Relaxed structures from a DFT study of CO2 adsorbed on Al/Rh-terminated RhAl(110)

They can include metastable forms and reference structures, such as a clean host or a free molecule. Learned potentials proposed many of the starting structures, and made any amorphous part.

A slab (Al32CO2Rh32), relaxed in rev-vdW-DF2 with the first 32 atoms held:
67
Lattice="10.3569 0 0 -3.4523 9.7646 0 0 0 22.5" pbc="T T F"
Rh 0.863 1.221 6
Al 3.452 1.221 6
Rh 6.042 1.221 6
Al 8.631 1.221 6
Al 0 3.662 6
Rh 2.589 3.662 6
Al 5.178 3.662 6
Rh 7.768 3.662 6
Rh -0.863 6.103 6
Al 1.726 6.103 6
Rh 4.315 6.103 6
Al 6.905 6.103 6
Al -1.726 8.544 6
Rh 0.863 8.544 6
Al 3.452 8.544 6
Rh 6.042 8.544 6
Al 0 0 8.114
Rh 2.589 0 8.114
Al 5.178 0 8.114
Rh 7.768 0 8.114
Rh -0.863 2.441 8.114
Al 1.726 2.441 8.114
Rh 4.315 2.441 8.114
Al 6.905 2.441 8.114
Al -1.726 4.882 8.114
Rh 0.863 4.882 8.114
Al 3.452 4.882 8.114
Rh 6.042 4.882 8.114
Rh -2.589 7.324 8.114
Al 0 7.324 8.114
Rh 2.589 7.324 8.114
Al 5.179 7.324 8.114
Rh 0.867 1.218 10.181
Al 3.45 1.216 10.237
Rh 6.043 1.222 10.18
Al 8.635 1.231 10.228
Al -0.008 3.655 10.228
Rh 2.594 3.664 10.203
Al 5.171 3.656 10.248
Rh 7.752 3.673 10.175
Rh -0.863 6.101 10.18
Al 1.731 6.1 10.238
Al 6.908 6.112 10.248
Al -1.722 8.548 10.238
Rh 0.857 8.548 10.175
Al 3.456 8.54 10.238
Rh 6.041 8.539 10.203
Rh 4.327 6.094 10.258
Rh 7.772 0.033 12.229
Rh 4.317 2.397 12.231
Rh 9.491 2.443 12.235
Rh 0.834 4.867 12.229
Rh -2.547 7.336 12.231
Rh 2.56 7.344 12.221
Rh -0.859 9.762 12.25
Rh 6.093 4.846 12.285
Al 0.014 0.032 12.437
Al 1.701 2.417 12.437
Al 6.921 2.448 12.444
Al 8.63 4.864 12.444
Al 0.007 7.323 12.426
Al 1.729 9.758 12.427
Al 3.341 4.8 12.55
Al 5.219 7.456 12.549
C 5.107 5.544 13.915
O 4.028 4.936 14.311
O 5.323 6.764 14.31

A slab (Al32CO2Rh32), relaxed in rev-vdW-DF2 with the first 32 atoms held:
67
Lattice="10.3569 0 0 -3.4523 9.7646 0 0 0 22.5" pbc="T T F"
Rh 0.863 1.221 6
Al 3.452 1.221 6
Rh 6.042 1.221 6
Al 8.631 1.221 6
Al 0 3.662 6
Rh 2.589 3.662 6
Al 5.178 3.662 6
Rh 7.768 3.662 6
Rh -0.863 6.103 6
Al 1.726 6.103 6
Rh 4.315 6.103 6
Al 6.905 6.103 6
Al -1.726 8.544 6
Rh 0.863 8.544 6
Al 3.452 8.544 6
Rh 6.042 8.544 6
Al 0 0 8.114
Rh 2.589 0 8.114
Al 5.178 0 8.114
Rh 7.768 0 8.114
Rh -0.863 2.441 8.114
Al 1.726 2.441 8.114
Rh 4.315 2.441 8.114
Al 6.905 2.441 8.114
Al -1.726 4.882 8.114
Rh 0.863 4.882 8.114
Al 3.452 4.882 8.114
Rh 6.042 4.882 8.114
Rh -2.589 7.324 8.114
Al 0 7.324 8.114
Rh 2.589 7.324 8.114
Al 5.179 7.324 8.114
Rh 0.858 1.221 10.191
Al 3.433 1.193 10.195
Rh 6.033 1.224 10.183
Al 0.005 3.664 10.244
Rh 2.595 3.655 10.183
Al 5.187 3.674 10.225
Rh 7.77 3.653 10.196
Rh -0.863 6.111 10.188
Rh 4.307 6.102 10.196
Al 6.912 6.113 10.227
Al -1.724 8.548 10.247
Rh 0.865 8.539 10.191
Al 3.453 8.55 10.244
Rh 6.049 8.547 10.188
Al 8.62 1.227 10.255
Al 1.736 6.094 10.255
Rh 2.61 0.03 12.239
Rh 4.345 2.483 12.234
Rh 6.054 4.899 12.2
Rh -2.584 7.331 12.248
Rh 7.766 0.013 12.253
Rh 9.486 2.45 12.258
Rh 0.876 4.886 12.253
Rh 2.6 7.319 12.258
Al 0.006 0.018 12.418
Al 5.198 0.025 12.439
Al 1.743 2.468 12.438
Al -1.712 4.874 12.407
Al 0.015 7.335 12.418
Al 5.166 7.334 12.407
Al 6.962 2.379 12.826
Al 3.374 4.916 12.827
C 5.005 3.418 13.919
O 6.141 3.054 14.438
O 4.281 4.366 14.438

A slab (Al32CO2Rh32), relaxed in rev-vdW-DF2 with the first 32 atoms held:
67
Lattice="10.3569 0 0 -3.4523 9.7646 0 0 0 22.5" pbc="T T F"
Rh 0.863 1.221 6
Al 3.452 1.221 6
Rh 6.042 1.221 6
Al 8.631 1.221 6
Al 0 3.662 6
Rh 2.589 3.662 6
Al 5.178 3.662 6
Rh 7.768 3.662 6
Rh -0.863 6.103 6
Al 1.726 6.103 6
Rh 4.315 6.103 6
Al 6.905 6.103 6
Al -1.726 8.544 6
Rh 0.863 8.544 6
Al 3.452 8.544 6
Rh 6.042 8.544 6
Al 0 0 8.114
Rh 2.589 0 8.114
Al 5.178 0 8.114
Rh 7.768 0 8.114
Rh -0.863 2.441 8.114
Al 1.726 2.441 8.114
Rh 4.315 2.441 8.114
Al 6.905 2.441 8.114
Al -1.726 4.882 8.114
Rh 0.863 4.882 8.114
Al 3.452 4.882 8.114
Rh 6.042 4.882 8.114
Rh -2.589 7.324 8.114
Al 0 7.324 8.114
Rh 2.589 7.324 8.114
Al 5.179 7.324 8.114
Rh 0.857 1.211 10.211
Al 3.452 1.225 10.242
Rh 6.032 1.229 10.179
Al 8.63 1.22 10.243
Al 0.004 3.667 10.233
Rh 2.592 3.662 10.185
Al 5.178 3.664 10.243
Rh 7.766 3.664 10.183
Rh -0.878 6.108 10.18
Al 1.724 6.103 10.241
Rh 4.317 6.103 10.186
Al 6.898 6.093 10.238
Rh 0.865 8.541 10.183
Al 3.454 8.545 10.232
Rh 6.058 8.544 10.219
Al -1.729 8.547 10.264
Rh 2.627 0.003 12.236
Rh 7.748 -0.001 12.224
Rh -0.86 2.461 12.233
Rh 0.867 4.886 12.241
Rh 6.043 4.881 12.248
Rh 2.599 7.327 12.244
Rh 4.321 2.453 12.252
Rh -2.538 7.309 12.321
Al 5.184 0.005 12.435
Al 6.909 2.442 12.424
Al 1.73 2.453 12.419
Al -1.716 4.884 12.443
Al 3.452 4.891 12.442
Al 0.031 7.313 12.432
Al 5.188 7.323 12.414
Al 10.312 0.057 12.628
C -2.789 8.023 14.294
O -3.19 9.278 14.362
O -2.491 7.291 15.206

A slab (Al32CO2Rh32), relaxed in rev-vdW-DF2 with the first 32 atoms held:
67
Lattice="10.3569 0 0 -3.4523 9.7646 0 0 0 22.5" pbc="T T F"
Rh 0.863 1.221 6
Al 3.452 1.221 6
Rh 6.042 1.221 6
Al 8.631 1.221 6
Al 0 3.662 6
Rh 2.589 3.662 6
Al 5.178 3.662 6
Rh 7.768 3.662 6
Rh -0.863 6.103 6
Al 1.726 6.103 6
Rh 4.315 6.103 6
Al 6.905 6.103 6
Al -1.726 8.544 6
Rh 0.863 8.544 6
Al 3.452 8.544 6
Rh 6.042 8.544 6
Al 0 0 8.114
Rh 2.589 0 8.114
Al 5.178 0 8.114
Rh 7.768 0 8.114
Rh -0.863 2.441 8.114
Al 1.726 2.441 8.114
Rh 4.315 2.441 8.114
Al 6.905 2.441 8.114
Al -1.726 4.882 8.114
Rh 0.863 4.882 8.114
Al 3.452 4.882 8.114
Rh 6.042 4.882 8.114
Rh -2.589 7.324 8.114
Al 0 7.324 8.114
Rh 2.589 7.324 8.114
Al 5.179 7.324 8.114
Rh 0.871 1.229 10.211
Rh 6.032 1.233 10.18
Al 8.627 1.216 10.233
Rh 2.595 3.647 10.219
Al 0.001 3.663 10.243
Al 5.185 3.671 10.238
Rh 7.765 3.662 10.183
Rh -0.874 6.109 10.179
Al 1.725 6.101 10.233
Rh 4.316 6.102 10.186
Al 6.902 6.103 10.243
Al -1.73 8.543 10.242
Rh 0.867 8.543 10.182
Al 3.451 8.546 10.241
Rh 6.042 8.542 10.185
Al 3.449 1.222 10.264
Rh 9.477 2.432 12.233
Rh 0.858 4.901 12.224
Rh 6.044 4.882 12.247
Rh 2.59 7.314 12.244
Rh -0.853 9.727 12.236
Rh 4.313 9.76 12.241
Rh 4.345 2.4 12.321
Rh 7.759 7.315 12.252
Al 6.907 2.432 12.442
Al -1.725 4.879 12.424
Al 3.457 4.875 12.414
Al -0.003 7.316 12.435
Al 5.17 7.321 12.442
Al 1.746 9.74 12.431
Al 6.895 9.757 12.42
Al 1.657 2.464 12.627
C 3.587 2.402 14.294
O 2.27 2.363 14.362
O 4.378 2.363 15.204
